Relaxed surfaces of Ba4TiBi4 (P-43n)

Miller indices refer to the conventional cell with roughly a = 14.4 Å. A slab's termination, or an adsorbate's site, needn't be the most stable one. Unless it was free, the lattice is the bulk crystal's, which may come from another functional.

A (100) slab (32 Ba, 32 Bi and 8 Ti atoms), relaxed in r2SCAN+rVV10 with the first 34 atoms held:
72
Lattice="14.4494 0 0 0 14.4494 0 0 0 28.7375" pbc="T T F"
Bi 1.577 1.577 11.577
Bi 5.13 5.575 11.566
Bi 9.319 8.875 11.566
Bi 12.873 12.873 11.577
Bi 12.355 5.659 11.65
Bi 2.095 8.79 11.65
Ba 1.408 5.124 11.966
Ba 13.042 9.325 11.966
Bi 8.79 1.65 12.095
Ba 12.351 2.099 12.099
Ba 8.632 5.259 12.101
Ba 5.817 9.191 12.101
Ba 2.099 12.351 12.099
Bi 5.659 12.799 12.095
Ti 7.225 0 13.613
Ba 1.966 1.408 15.125
Bi 5.575 1.566 15.131
Ba 5.126 5.126 15.126
Ba 9.323 9.323 15.126
Bi 8.875 12.884 15.131
Ba 12.483 13.042 15.125
Ba 12.349 5.817 15.259
Ba 2.1 8.632 15.259
Bi 1.566 5.13 15.575
Bi 8.802 5.648 15.648
Bi 5.648 8.802 15.648
Bi 12.884 9.319 15.575
Bi 12.799 2.095 15.66
Bi 1.65 12.355 15.66
Ba 9.191 2.1 15.817
Ba 5.259 12.349 15.817
Ti 0 3.612 17.225
Ti 7.225 7.225 17.225
Ti 0 10.837 17.225
Bi 5.644 1.716 7.916
Bi 8.805 12.733 7.916
Ba 2.156 2.048 7.951
Ba 5.814 5.225 7.971
Ba 8.636 9.225 7.971
Ba 12.294 12.402 7.951
Ba 12.997 5.125 8.132
Ba 1.453 9.324 8.132
Bi 2.084 5.653 8.349
Bi 12.366 8.797 8.349
Bi 12.867 1.583 8.405
Bi 1.582 12.866 8.405
Ba 9.144 1.786 8.493
Bi 9.324 5.551 8.454
Bi 5.125 8.898 8.454
Ba 5.305 12.663 8.493
Ti 0 0 9.985
Ti 3.615 7.216 9.992
Ti 10.835 7.233 9.992
Ba 5.127 1.97 11.388
Ba 9.322 12.479 11.388
Ba 5.215 2.145 18.599
Ba 9.235 12.305 18.599
Bi 1.625 2.07 18.805
Bi 5.612 5.687 18.833
Bi 8.837 8.762 18.833
Bi 12.824 12.379 18.805
Bi 12.845 5.119 18.881
Bi 1.604 9.33 18.881
Ba 2.054 5.797 19.094
Ba 12.396 8.653 19.094
Ba 12.499 1.404 19.232
Ba 1.95 13.045 19.232
Ba 9.27 5.142 19.253
Ba 5.18 9.308 19.253
Bi 8.875 1.549 19.411
Bi 5.574 12.901 19.411
Ti 7.225 0 20.767

A (110) slab (32 Ba, 32 Bi and 8 Ti atoms), relaxed in r2SCAN+rVV10 with the first 18 atoms held:
72
Lattice="14.4494 0 0 0 20.4346 0 0 0 26.0173" pbc="T T F"
Ba 2.1 2.386 12.614
Ba 9.325 7.832 12.614
Bi 5.659 12.865 12.694
Bi 12.884 17.787 12.694
Ti 7.225 0 13.009
Bi 5.648 2.23 13.009
Ba 9.323 2.968 13.009
Ba 2.099 7.249 13.009
Bi 12.873 7.987 13.009
Ti 0 10.217 13.009
Bi 12.873 12.447 13.009
Ba 2.099 13.185 13.009
Ba 9.323 17.467 13.009
Bi 5.648 18.204 13.009
Bi 12.884 2.648 13.323
Bi 5.659 7.569 13.323
Ba 9.325 12.603 13.403
Ba 2.1 18.049 13.403
Ba 7.491 7.481 7.558
Bi 12.179 7.744 7.689
Ba 1.138 7.846 8.144
Bi 5.55 12.735 8.308
Bi 12.848 17.854 8.305
Bi 4.34 6.799 8.378
Ba 2.205 12.953 8.425
Ba 9.533 17.737 8.546
Ti 10.103 7.785 9.346
Bi 8.636 10.157 9.953
Bi 2.235 5.139 10.081
Bi 9.25 5.278 10.062
Ba 12.242 10.315 10.154
Ba 5.019 0.055 10.259
Ti 7.314 12.63 10.271
Ti 0.152 17.845 10.335
Bi 8.936 14.854 10.415
Bi 1.611 20.116 10.439
Ba 12.868 5.423 10.546
Ba 12.519 14.996 10.535
Bi 1.715 15.581 10.496
Ba 4.981 9.787 10.634
Bi 1.432 10.373 10.64
Ba 5.297 15.632 10.581
Ba 12.444 0.237 10.687
Bi 8.76 20.383 10.736
Ba 5.822 5.05 10.927
Ba 13.047 15.267 15.09
Bi 1.536 10.165 15.282
Ba 5.22 10.454 15.33
Bi 8.657 0.156 15.378
Ba 12.522 5.415 15.437
Ba 12.206 20.004 15.383
Ba 5.294 4.779 15.482
Bi 8.94 5.363 15.521
Ba 5.644 15.64 15.471
Bi 1.711 4.637 15.602
Bi 8.836 9.899 15.579
Ti 0.089 2.413 15.746
Ti 7.377 7.627 15.682
Ba 12.243 10.272 15.758
Ba 5.017 0.098 15.864
Bi 9.46 15.357 15.936
Bi 2.026 15.495 15.956
Bi 1.411 20.375 16.065
Ti 2.878 18.003 16.671
Ba 2.309 7.52 17.471
Ba 9.43 2.736 17.593
Bi 11.565 17.016 17.639
Bi 12.774 2.518 17.71
Bi 5.624 7.637 17.712
Ba 8.363 18.064 17.874
Bi 4.955 17.961 18.328
Ba 0.267 17.698 18.46

A (100) slab (32 Ba, 32 Bi and 8 Ti atoms), relaxed in r2SCAN+rVV10 with the first 32 atoms held:
72
Lattice="14.4494 0 0 0 14.4494 0 0 0 30.9421" pbc="T T F"
Ba 12.483 1.408 12.101
Bi 8.875 1.566 12.095
Ba 9.323 5.126 12.099
Ba 5.126 9.323 12.099
Bi 5.575 12.884 12.095
Ba 1.966 13.042 12.101
Ti 7.225 0 13.613
Bi 5.659 1.65 15.131
Ba 2.099 2.099 15.126
Ba 5.817 5.259 15.125
Ba 8.632 9.191 15.125
Ba 12.351 12.351 15.126
Bi 8.79 12.799 15.131
Ba 13.042 5.124 15.259
Ba 1.408 9.325 15.259
Bi 12.873 1.577 15.648
Bi 2.095 5.659 15.575
Bi 12.355 8.79 15.575
Bi 1.577 12.873 15.648
Bi 9.319 5.575 15.66
Bi 5.13 8.875 15.66
Ba 9.325 1.966 15.817
Ba 5.124 12.483 15.817
Ti 0 0 17.225
Ti 3.612 7.225 17.225
Ti 10.837 7.225 17.225
Ba 5.124 1.966 18.633
Ba 9.325 12.483 18.633
Bi 1.577 1.577 18.802
Bi 5.13 5.575 18.791
Bi 9.319 8.875 18.791
Bi 12.873 12.873 18.802
Ba 5.186 5.403 8.027
Ba 9.263 9.047 8.027
Ba 1.859 1.352 8.084
Ba 12.59 13.098 8.084
Ba 12.344 5.661 8.169
Ba 2.105 8.789 8.169
Bi 1.683 5.14 8.33
Bi 12.767 9.31 8.33
Bi 8.803 5.644 8.44
Bi 5.647 8.806 8.44
Bi 12.945 2.05 8.483
Bi 1.504 12.399 8.483
Ti 0.101 3.621 10.015
Ti 7.225 7.225 10.04
Ti 14.349 10.828 10.015
Bi 1.767 2.089 11.58
Ba 5.347 2.092 11.567
Bi 5.646 5.602 11.598
Bi 8.803 8.847 11.598
Ba 9.102 12.358 11.567
Bi 12.683 12.36 11.58
Bi 12.933 5.117 11.667
Bi 1.516 9.332 11.667
Ba 2.117 5.836 11.989
Ba 12.333 8.613 11.989
Bi 12.358 5.649 18.899
Bi 2.091 8.8 18.899
Ba 1.458 5.135 19.112
Ba 12.992 9.315 19.112
Ba 12.408 2.084 19.173
Ba 8.598 5.289 19.187
Ba 5.852 9.16 19.187
Ba 2.041 12.366 19.173
Bi 8.885 1.716 19.333
Bi 5.565 12.733 19.333
Ti 7.225 0 20.77
Bi 5.65 1.605 22.345
Bi 8.8 12.845 22.345
Ba 8.999 1.735 22.912
Ba 5.45 12.714 22.912

A (210) slab (64 Ba, 64 Bi and 16 Ti atoms), relaxed in r2SCAN+rVV10 with the first 50 atoms held:
144
Lattice="14.4494 0 0 0 32.3099 0 0 0 28.4042" pbc="T T F"
Bi 12.873 8.578 11.836
Ba 5.259 0.32 11.854
Bi 5.13 24.755 11.907
Bi 8.875 1.173 12.025
Ba 8.632 25.375 11.95
Ba 2.099 9.278 12.07
Ba 1.408 25.315 12.13
Ba 12.483 1.249 12.164
Bi 8.802 16.86 12.246
Ba 12.349 17.284 12.224
Ba 9.325 8.6 12.26
Ti 7.225 3.231 12.746
Ba 9.191 30.111 13.113
Bi 1.577 5.757 13.247
Bi 12.884 13.742 13.227
Bi 12.799 29.973 13.189
Bi 2.095 21.841 13.269
Bi 9.319 21.955 13.307
Ba 9.323 13.339 13.423
Bi 8.79 5.327 13.544
Ba 5.124 6.082 13.519
Bi 5.648 14.039 13.657
Ba 5.817 21.617 13.829
Ba 12.351 5.523 13.947
Ba 13.042 21.798 13.889
Bi 5.575 29.736 13.898
Ba 2.1 13.767 13.982
Ba 1.966 29.802 14.042
Ti 7.225 16.155 14.362
Ba 1.966 2.508 14.682
Ba 2.1 18.543 14.742
Bi 5.575 2.574 14.826
Ba 13.042 10.512 14.835
Ba 12.351 26.786 14.777
Ba 5.817 10.692 14.895
Bi 5.648 18.271 15.067
Ba 5.124 26.228 15.205
Bi 8.79 26.983 15.18
Ba 9.323 18.971 15.301
Bi 9.319 10.355 15.417
Bi 12.799 2.337 15.535
Bi 2.095 10.469 15.455
Bi 12.884 18.568 15.497
Bi 1.577 26.553 15.477
Ba 9.191 2.198 15.611
Ti 7.225 29.079 15.977
Ba 12.349 15.026 16.5
Bi 8.802 15.45 16.478
Ba 9.325 23.71 16.464
Ba 12.483 31.061 16.56
Ti 7.165 29.069 8.039
Ba 2.208 15.192 8.413
Ba 12.398 7.277 8.526
Bi 5.697 15.403 8.454
Ba 2.096 31.181 8.462
Bi 8.787 7.524 8.622
Ba 13.086 23.291 8.616
Ba 5.844 23.515 8.628
Bi 5.605 31.13 8.565
Ba 5.123 6.771 8.9
Ba 9.315 31.747 8.939
Bi 1.585 7.069 9.006
Bi 2.085 23.334 9.011
Bi 9.328 23.264 8.995
Bi 12.871 31.435 9.02
Ba 9.099 15.11 9.141
Bi 12.824 15.201 9.061
Ti 7.525 9.698 9.483
Bi 8.778 28.355 10.014
Ba 9.3 4.348 10.149
Ba 12.302 27.996 10.08
Bi 8.978 11.771 10.215
Ba 12.594 11.755 10.184
Ba 1.418 19.926 10.229
Ba 2.017 3.659 10.283
Ba 8.663 19.918 10.346
Bi 12.804 4.344 10.404
Bi 5.19 20.516 10.379
Bi 1.676 12.415 10.511
Ba 5.253 12.661 10.514
Bi 12.389 20.457 10.512
Bi 1.495 28.476 10.517
Bi 5.643 3.832 10.603
Ba 5.02 28.121 10.747
Ti 0.023 6.435 11.129
Ti 0.004 14.555 11.111
Ti 3.589 22.594 11.131
Ti 10.826 22.634 11.145
Ti 14.405 30.68 11.119
Bi 5.681 9.128 11.431
Ba 5.17 17.108 11.46
Bi 1.678 0.458 11.749
Bi 1.605 16.719 11.724
Bi 12.364 24.861 11.784
Ba 1.4 7.042 16.646
Bi 8.93 31.111 16.741
Bi 5.184 7.582 16.77
Ba 2.07 22.983 16.802
Ba 8.626 6.852 16.856
Bi 12.862 23.701 16.948
Ba 5.39 32.027 16.907
Bi 12.333 7.381 16.981
Bi 1.603 15.579 17.001
Bi 1.775 31.899 16.974
Ba 5.168 15.209 17.257
Bi 5.673 23.18 17.298
Ti 14.446 1.644 17.625
Ti 10.818 9.649 17.575
Ti 3.611 9.719 17.584
Ti 14.445 17.734 17.62
Ti 0.018 25.871 17.598
Ba 4.993 4.282 17.881
Bi 5.629 28.497 18.123
Bi 1.454 3.903 18.205
Bi 12.397 11.817 18.207
Ba 5.252 19.634 18.221
Bi 5.192 11.812 18.33
Bi 1.67 19.851 18.26
Bi 12.794 27.961 18.312
Ba 8.679 12.394 18.368
Ba 1.991 28.679 18.438
Ba 1.416 12.375 18.495
Bi 8.963 20.53 18.512
Ba 12.12 4.19 18.646
Ba 12.57 20.519 18.56
Ba 9.293 27.948 18.58
Bi 8.409 3.721 18.884
Ti 7.519 22.611 19.244
Ba 9.088 17.189 19.587
Bi 2.114 8.983 19.717
Bi 9.328 9.045 19.738
Bi 12.814 17.072 19.665
Bi 1.581 25.278 19.738
Ba 9.473 0.563 19.802
Bi 13.03 0.851 19.766
Ba 5.123 25.547 19.824
Bi 6.189 1.715 19.904
Ba 2.517 1.282 20.092
Ba 5.86 8.849 20.09
Ba 13.091 8.98 20.111
Bi 8.783 24.782 20.112
Ba 12.396 25.036 20.22
Bi 5.691 16.886 20.275
Ba 2.203 17.072 20.328

A (211) slab (64 Ba, 64 Bi and 16 Ti atoms), relaxed in r2SCAN+rVV10 with the first 74 atoms held:
144
Lattice="20.4346 0 0 0 25.0271 0 0 0 30.6172" pbc="T T F"
Ba 15.231 9.877 12.121
Ba 5.204 22.391 12.121
Bi 17.6 7.182 13.186
Bi 2.835 19.695 13.186
Bi 13.052 7.084 13.255
Bi 7.382 19.598 13.255
Bi 2.521 7.695 13.367
Bi 17.914 20.209 13.367
Ba 18.049 1.535 13.468
Ti 2.554 10.428 13.456
Ba 2.386 14.049 13.468
Ti 17.88 22.942 13.456
Ba 7.249 1.212 13.694
Ba 13.185 1.212 13.694
Ba 7.249 13.725 13.694
Ba 13.185 13.725 13.694
Bi 7.697 7.084 13.799
Bi 12.738 19.598 13.799
Ba 2.386 0.89 13.924
Ba 18.049 13.404 13.924
Ba 0 5.383 14.453
Ba 0 17.896 14.453
Bi 10.217 11.603 14.556
Bi 10.217 24.117 14.556
Ba 10.612 4.906 14.787
Ba 4.619 5.182 14.757
Bi 0.314 11.256 14.788
Bi 4.735 11.408 14.783
Ba 9.823 17.42 14.787
Ba 15.816 17.695 14.757
Bi 20.12 23.769 14.788
Bi 15.7 23.922 14.783
Bi 15.386 11.408 15.328
Bi 5.049 23.922 15.328
Ba 15.421 5.182 15.441
Ba 5.014 17.695 15.441
Ba 12.451 9.233 16.025
Ba 7.984 21.746 16.025
Ba 18.201 9.077 16.135
Ba 2.233 21.591 16.135
Ba 7.589 9.877 16.253
Ba 12.845 22.391 16.253
Bi 7.569 3.524 16.42
Ti 7.663 6.257 16.405
Bi 12.865 16.037 16.42
Ti 12.772 18.77 16.405
Bi 2.23 3.261 16.592
Bi 18.204 3.261 16.592
Bi 2.23 15.774 16.592
Bi 18.204 15.774 16.592
Bi 12.865 3.011 16.783
Ba 2.628 9.077 16.818
Bi 7.569 15.524 16.783
Ba 17.807 21.591 16.818
Ba 9.823 1.011 17.542
Ba 10.612 13.524 17.542
Bi 9.903 7.237 17.629
Bi 10.532 19.751 17.629
Ba 15.816 0.89 17.792
Bi 5.483 7.182 17.772
Ba 4.619 13.404 17.792
Bi 14.952 19.695 17.772
Ba 0 0.536 17.88
Ti 0 4.171 17.88
Bi 0 6.902 17.88
Ti 15.326 10.428 17.88
Ba 0 13.05 17.88
Ti 0 16.685 17.88
Bi 0 19.416 17.88
Ti 5.109 22.942 17.88
Ba 5.014 1.535 18.02
Bi 15.266 7.695 17.953
Ba 15.421 14.049 18.02
Bi 5.168 20.209 17.953
Bi 2.498 2.945 8.029
Bi 17.936 15.458 8.029
Ba 10.337 0.806 8.85
Ba 10.097 13.32 8.85
Ba 20.201 0.674 9.101
Ba 5.332 0.943 9.126
Ba 0.234 13.187 9.101
Ba 15.102 13.457 9.126
Bi 15.272 7.097 9.452
Bi 5.163 19.611 9.452
Ba 17.963 4.972 10.248
Ba 2.471 17.486 10.248
Ba 12.703 4.818 10.463
Ba 2.742 5.529 10.503
Ba 7.732 17.331 10.463
Ba 17.692 18.043 10.503
Ti 2.509 2.115 10.592
Bi 12.492 11.632 10.625
Bi 17.846 11.847 10.608
Ti 17.926 14.629 10.592
Bi 7.943 24.145 10.625
Bi 2.588 24.361 10.608
Bi 8.036 11.453 10.703
Bi 12.399 23.967 10.703
Bi 2.531 11.281 10.9
Bi 17.903 23.795 10.9
Bi 0.202 3.16 11.717
Bi 20.232 15.674 11.717
Bi 10.273 2.722 11.825
Ba 19.968 9.416 11.803
Bi 10.162 15.236 11.825
Ba 0.467 21.929 11.803
Bi 4.738 3.035 11.924
Bi 15.696 15.548 11.924
Ti 15.339 6.248 11.991
Ba 5.601 9.389 12.003
Ti 10.218 12.489 12.011
Ti 5.095 18.762 11.991
Ba 14.833 21.902 12.003
Ti 10.216 25.002 12.011
Bi 15.425 3.455 12.105
Ba 10.252 8.924 12.083
Bi 5.01 15.969 12.105
Ba 10.182 21.438 12.083
Bi 17.63 11.3 19.098
Bi 13.106 11.415 19.135
Bi 2.804 23.813 19.098
Bi 7.329 23.929 19.135
Bi 7.577 11.89 19.235
Bi 12.858 24.403 19.235
Ti 12.807 2.118 19.302
Ba 12.635 5.652 19.255
Ti 7.628 14.631 19.302
Ba 7.799 18.165 19.255
Ba 2.754 5.468 19.398
Ba 17.68 17.981 19.398
Ba 8.078 5.112 19.622
Ba 17.545 5.174 19.576
Ba 12.356 17.626 19.622
Ba 2.89 17.687 19.576
Bi 0.108 3.241 20.384
Bi 20.326 15.755 20.384
Bi 10.537 2.989 20.632
Bi 9.897 15.503 20.632
Bi 14.981 3.098 20.678
Bi 5.454 15.612 20.678
Ba 15.352 9.675 21.016
Ba 5.083 22.188 21.016
Ba 12.764 0.94 22.292
Ba 7.671 13.453 22.292
